Relaxed point defects in PdO2 (P-3m1)

Each is one defect in a periodic cell, named by the atoms that it adds and removes. Nearby atoms may have rearranged, and its site needn't be the most stable one. Unless it was free, the lattice is the bulk crystal's, which may come from another functional.

One O vacancy (O47Pd24), relaxed in r2SCAN:
71
Lattice="9.1577 5.2872 0 -18.3154 0 0 3.0526 5.2872 8.7747" pbc="T T T"
Pd -15.267 0.002 0.003
Pd -3.049 0.002 0.003
Pd -13.74 2.644 0.014
Pd -10.682 2.646 0.014
Pd -7.633 2.646 0.014
Pd -4.576 2.644 0.014
Pd -3.051 5.284 0.014
Pd 0 5.283 0.003
Pd 3.051 5.284 0.014
O -15.279 1.757 0.97
O -12.21 1.762 0.981
O -9.158 1.753 0.981
O -6.105 1.762 0.981
O -3.036 1.757 0.97
O -10.681 4.423 0.97
O -7.635 4.423 0.97
O -4.587 4.411 0.981
O -1.514 4.395 0.97
O 1.514 4.395 0.97
O 4.587 4.411 0.981
O -12.209 3.524 3.416
O -9.158 3.525 3.416
O -6.106 3.525 3.415
O -3.053 3.525 3.416
O 0 3.516 3.411
O 3.053 3.525 3.416
O -7.639 6.173 3.411
O -4.579 6.17 3.416
O -1.527 6.167 3.416
O 1.527 6.167 3.415
O 4.579 6.169 3.415
O 7.639 6.172 3.411
Pd -13.736 2.644 4.386
Pd -10.684 2.643 4.386
Pd -7.631 2.643 4.385
Pd -4.579 2.644 4.385
Pd -1.527 2.644 4.388
Pd 1.527 2.644 4.388
Pd -9.158 5.287 4.388
Pd -6.106 5.288 4.383
Pd -3.053 5.288 4.386
Pd 0 5.286 4.383
Pd 3.053 5.288 4.385
Pd 6.107 5.288 4.383
O -13.733 4.409 5.355
O -10.683 4.405 5.357
O -7.631 4.405 5.356
O -4.583 4.408 5.355
O -1.527 4.406 5.357
O 1.527 4.407 5.356
O -9.158 7.05 5.358
O -3.053 7.05 5.356
O 0.001 7.045 5.355
O 3.053 7.05 5.355
O 6.104 7.05 5.356
O -6.105 7.05 5.357
O -10.681 6.173 7.815
O -7.637 6.168 7.815
O -4.573 6.168 7.815
O -1.529 6.173 7.815
O 1.541 6.177 7.807
O 4.564 6.177 7.807
O -6.105 8.785 7.813
O -3.056 8.807 7.815
O -0.024 8.826 7.813
O 3.053 8.795 7.807
O 6.129 8.826 7.813
O 9.161 8.807 7.815
Pd 3.053 5.343 8.763
Pd 1.574 7.903 8.763
Pd 4.531 7.903 8.763
